Relaxed structures: monolayer SnO on NbN(100)

The learned potential PET-MAD placed the sheet on the contact. DFT then relaxed the sheet and the contact's outer planes.

The sheet on a slab of the contact (N52Nb52O18Sn18), relaxed in r2SCAN+rVV10:
140
Lattice="11.2646 0 0 0 11.2646 0 0 0 26.6253" pbc="T T F"
N 0 0 7.042
N 4.332 0.867 7.042
N 8.665 1.733 7.042
N 1.733 2.599 7.042
N 6.066 3.466 7.042
N 10.398 4.332 7.042
N 3.466 5.199 7.042
N 7.799 6.066 7.042
N 0.867 6.932 7.042
N 5.199 7.799 7.042
N 9.532 8.665 7.042
N 2.599 9.532 7.042
N 6.932 10.398 7.042
Nb 2.166 0.433 7.37
Nb 6.499 1.3 7.37
Nb 10.831 2.166 7.37
Nb 3.899 3.033 7.37
Nb 8.232 3.899 7.37
Nb 1.3 4.766 7.37
Nb 5.632 5.632 7.37
Nb 9.965 6.499 7.37
Nb 3.033 7.365 7.37
Nb 7.365 8.232 7.37
Nb 0.433 9.098 7.37
Nb 4.766 9.965 7.37
Nb 9.098 10.831 7.37
Nb 0 0 9.314
Nb 4.332 0.867 9.314
Nb 8.665 1.733 9.314
Nb 1.733 2.599 9.314
Nb 6.066 3.466 9.314
Nb 10.398 4.332 9.314
Nb 3.466 5.199 9.314
Nb 7.799 6.066 9.314
Nb 0.867 6.932 9.314
Nb 5.199 7.799 9.314
Nb 9.532 8.665 9.314
Nb 2.599 9.532 9.314
Nb 6.932 10.398 9.314
N 2.166 0.433 9.492
N 6.499 1.3 9.492
N 10.831 2.166 9.492
N 3.899 3.033 9.492
N 8.232 3.899 9.492
N 1.3 4.766 9.492
N 5.632 5.632 9.492
N 9.965 6.499 9.492
N 3.033 7.365 9.492
N 7.365 8.232 9.492
N 0.433 9.098 9.492
N 4.766 9.965 9.492
N 9.098 10.831 9.492
N 0 0 11.582
N 4.332 0.867 11.582
N 8.665 1.733 11.582
N 1.733 2.599 11.582
N 6.066 3.466 11.582
N 10.398 4.332 11.582
N 3.466 5.199 11.582
N 7.799 6.066 11.582
N 0.867 6.932 11.582
N 5.199 7.799 11.582
N 9.532 8.665 11.582
N 2.599 9.532 11.582
N 6.932 10.398 11.582
Nb 2.166 0.433 11.798
Nb 6.499 1.3 11.798
Nb 10.831 2.166 11.798
Nb 3.899 3.033 11.798
Nb 8.232 3.899 11.798
Nb 1.3 4.766 11.798
Nb 5.632 5.632 11.798
Nb 9.965 6.499 11.798
Nb 3.033 7.365 11.798
Nb 7.365 8.232 11.798
Nb 0.433 9.098 11.798
Nb 4.766 9.965 11.798
Nb 9.098 10.831 11.798
Nb 10.422 4.335 13.699
Nb 3.406 5.264 13.749
Nb 0.029 11.247 13.717
Nb 4.433 1.003 13.793
Nb 8.7 1.897 13.818
Nb 1.647 2.506 13.808
Nb 5.951 3.32 13.829
Nb 7.884 6.081 13.802
Nb 0.988 6.922 13.79
Nb 5.214 7.625 13.79
Nb 9.49 8.544 13.78
Nb 2.435 9.61 13.811
N 4.766 9.968 13.82
Nb 7.094 10.357 13.807
N 5.657 5.502 13.945
N 9.199 10.838 13.943
N 2.217 0.455 13.989
N 6.623 1.228 13.959
N 10.804 2.153 14.025
N 3.763 3.107 13.973
N 8.184 3.964 13.968
N 1.29 4.715 13.972
N 10.085 6.461 13.986
N 3.08 7.46 14.024
N 7.324 8.188 14.017
N 0.335 9.048 13.988
Sn 4.805 10.399 16.095
Sn 5.237 2.423 16.627
Sn 1.217 6.385 16.553
Sn 8.617 6.382 16.588
O 9.238 8.495 16.617
Sn 7.962 10.102 16.605
Sn 8.742 2.365 16.705
Sn 1.475 2.617 16.657
Sn 5.143 6.718 16.743
O 3.238 5.832 16.807
Sn 1.796 10.057 16.917
O 10.682 2.411 17.646
O 3.409 2.88 17.623
O 8.787 4.345 17.599
O 1.098 4.513 17.586
O 10.467 6.374 17.609
O 11.133 10.224 17.558
O 8.742 0.433 17.777
O 1.652 0.887 17.815
O 5.45 4.833 17.754
O 7.034 2.46 17.972
O 1.432 7.958 17.95
O 5.082 0.756 18.064
O 7.425 6.687 18.261
O 7.046 9.768 18.41
Sn 10.456 8.405 18.49
Sn 3.443 4.726 18.613
O 4.728 7.662 18.572
O 2.895 10.085 18.706
Sn 10.798 0.603 18.834
Sn 10.607 4.471 18.795
Sn 7.099 4.514 19.014
Sn 6.922 0.604 19.214
Sn 3.294 0.857 19.23
Sn 2.915 8.191 19.544
Sn 6.578 8.105 19.571
